Relaxed crystal structures

Cd2SiTe4 (I-42m), relaxed in vdW-DF3-opt2:
{"group": "I-42m", "cell": {"a": 6.501, "c": 11.234}, "sites": [["Cd", "4d", 0, 0.5, 0.25], ["Si", "2a", 0, 0, 0], ["Te", "8i", 0.247, 0.247, 0.1021]]}

Cd2SiTe4 (I-4), relaxed in vdW-DF3-opt2:
{"group": "I-4", "cell": {"a": 6.117, "c": 12.027}, "sites": [["Si", "2a", 0, 0, 0], ["Cd", "2b", 0, 0, 0.5], ["Cd", "2c", 0, 0.5, 0.25], ["Te", "8g", 0.2614, 0.1926, 0.1336]]}

Zn2SiTe4 (I-42m), relaxed in vdW-DF3-opt2:
{"group": "I-42m", "cell": {"a": 6.104, "c": 11.271}, "sites": [["Zn", "4d", 0, 0.5, 0.25], ["Si", "2a", 0, 0, 0], ["Te", "8i", 0.2439, 0.2439, 0.3872]]}

Zn2SiTe4 (I-4), relaxed in vdW-DF3-opt2:
{"group": "I-4", "cell": {"a": 5.885, "c": 11.807}, "sites": [["Si", "2a", 0, 0, 0], ["Zn", "2b", 0, 0, 0.5], ["Zn", "2c", 0, 0.5, 0.25], ["Te", "8g", 0.2634, 0.217, 0.1341]]}

Sc2GeTe4 (C2/m), relaxed in vdW-DF3-opt2:
{"group": "C2/m", "cell": {"a": 15.393, "b": 4.131, "c": 7.173, "beta": 115.99}, "sites": [["Sc", "4i", 0.2583, 0, 0.2788], ["Ge", "2a", 0, 0, 0], ["Te", "4i", 0.12, 0, 0.4586], ["Te", "4i", 0.3642, 0, 0.0244]]}

Sc2GeTe4 (R-3m), relaxed in vdW-DF3-opt2:
{"group": "R-3m", "cell": {"a": 4.137, "c": 40.71}, "sites": [["Sc", "6c", 0, 0, 0.4233], ["Ge", "3a", 0, 0, 0], ["Te", "6c", 0, 0, 0.1275], ["Te", "6c", 0, 0, 0.29]]}

Sc2SnTe4 (C2/m), relaxed in vdW-DF3-opt2:
{"group": "C2/m", "cell": {"a": 16.103, "b": 4.18, "c": 7.191, "beta": 114.12}, "sites": [["Sc", "4i", 0.2579, 0, 0.2796], ["Sn", "2a", 0, 0, 0], ["Te", "4i", 0.1277, 0, 0.4707], ["Te", "4i", 0.3549, 0, 0.0131]]}

Sc2SnTe4 (R-3m), relaxed in vdW-DF3-opt2:
{"group": "R-3m", "cell": {"a": 4.204, "c": 41.607}, "sites": [["Sc", "6c", 0, 0, 0.4258], ["Sn", "3a", 0, 0, 0], ["Te", "6c", 0, 0, 0.1283], ["Te", "6c", 0, 0, 0.2854]]}
